Relaxed structures: InAs/In0.5625Al0.4375As0.875Sb0.125 on In0.75Al0.25As(001)

Each layer is strained to the substrate's lattice, and an alloy is one quasirandom cell.

Bulk In0.5625Al0.4375As0.875Sb0.125, strained in its (001) plane (7 Al, 14 As, 9 In and 2 Sb atoms), relaxed in r2SCAN+rVV10:
32
Lattice="8.4584 0 0 0 8.4584 0 0 0 11.8427" pbc="T T T"
In 4.195 4.255 0.607
In 0.052 4.161 0.695
Al 4.253 8.439 0.678
In 8.419 0.041 0.773
As 2.228 0.018 2.102
As 2.144 4.21 2.247
As 6.216 8.362 2.214
Sb 6.33 4.313 2.369
In 2.129 6.4 3.719
In 6.318 1.97 3.831
In 2.146 2.058 3.751
Al 6.324 6.502 3.816
As 4.314 6.471 5.234
As 8.37 6.483 5.211
As 0.022 2.003 5.329
As 4.209 2.002 5.351
In 4.265 4.255 6.682
In 8.417 4.275 6.716
Al 4.245 8.443 6.716
Al 8.443 8.434 6.727
As 2.131 8.357 8.007
As 6.327 0.012 8.118
As 2.142 4.316 8.199
As 6.309 4.213 8.314
Al 2.238 6.402 9.492
Al 6.229 6.39 9.517
In 2.135 2.042 9.569
Al 6.319 2.063 9.594
Sb 0.017 6.363 10.889
As 8.359 2.074 10.978
As 4.221 6.473 10.972
As 4.326 1.993 11.068

A superlattice of the two layers (9 Al, 45 As, 39 In and 3 Sb atoms), relaxed in r2SCAN:
96
Lattice="8.4584 0 0 0 8.4584 0 0 0 36.3825" pbc="T T T"
In 8.44 4.26 0.733
In 4.245 4.274 0.812
In 0.014 8.446 0.821
In 4.215 8.428 0.865
As 6.365 4.244 2.344
As 2.092 4.263 2.31
As 2.102 8.441 2.389
As 6.356 8.457 2.367
In 2.108 2.144 3.869
In 6.349 2.126 3.891
In 2.104 6.328 3.922
In 6.354 6.344 3.909
As 0.006 2.124 5.436
As 4.223 2.125 5.425
As 4.232 6.341 5.446
As 8.455 6.342 5.466
In 0.003 0.011 6.988
In 4.227 0.009 6.98
In 0.001 4.224 6.996
In 4.229 4.227 6.989
As 2.115 0.003 8.536
As 6.344 0.003 8.531
As 2.116 4.227 8.535
As 6.343 4.226 8.531
In 2.112 2.117 10.083
In 6.348 2.118 10.078
In 2.111 6.342 10.08
In 6.35 6.34 10.075
As 4.233 2.118 11.614
As 8.457 2.128 11.632
As -0.001 6.327 11.636
As 4.232 6.335 11.614
In 4.242 8.457 13.142
In 8.451 0.001 13.155
In 0.004 4.224 13.214
In 4.226 4.225 13.166
As 2.124 0.005 14.668
As 2.14 4.213 14.749
As 6.319 4.222 14.739
As 6.34 8.456 14.703
In 2.145 6.377 16.231
In 2.148 2.069 16.272
In 6.315 2.096 16.272
In 6.316 6.352 16.264
As 0.017 6.34 17.735
As 0.002 2.094 17.769
As 4.215 6.45 17.845
As 4.233 1.994 17.881
In 0.069 4.23 19.268
In 4.173 4.235 19.278
Al 4.237 8.434 19.315
In 8.44 8.43 19.301
As 2.204 8.453 20.708
As 6.246 8.355 20.781
As 2.115 4.226 20.879
Sb 6.356 4.313 20.96
In 2.115 2.05 22.337
In 2.127 6.404 22.344
In 6.346 1.96 22.402
Al 6.33 6.505 22.398
As 4.327 6.471 23.822
As 8.361 6.484 23.808
As 0.017 2.001 23.932
As 4.214 1.999 23.898
In 4.269 4.244 25.25
In 8.413 4.277 25.305
Al 8.439 8.432 25.312
Al 4.25 8.452 25.281
As 2.136 8.36 26.566
As 6.324 0.017 26.682
As 2.146 4.316 26.771
As 6.304 4.212 26.893
Al 2.24 6.41 28.048
In 2.133 2.037 28.133
Al 6.226 6.399 28.074
Al 6.318 2.055 28.157
Sb 0.016 6.38 29.439
As 8.355 2.056 29.536
As 4.222 6.487 29.519
As 4.328 1.98 29.622
In 4.2 4.258 30.962
In 0.045 4.161 31.059
Al 4.254 8.436 31.084
In 8.413 0.038 31.196
As 2.235 0.022 32.511
As 2.149 4.21 32.577
As 6.204 8.361 32.641
Sb 6.322 4.325 32.722
In 2.168 2.096 34.118
In 2.133 6.369 34.075
In 6.292 2.005 34.212
Al 6.315 6.474 34.218
As 0.026 2.083 35.642
As 4.292 6.377 35.614
As 8.387 6.399 35.557
As 4.201 2.099 35.754
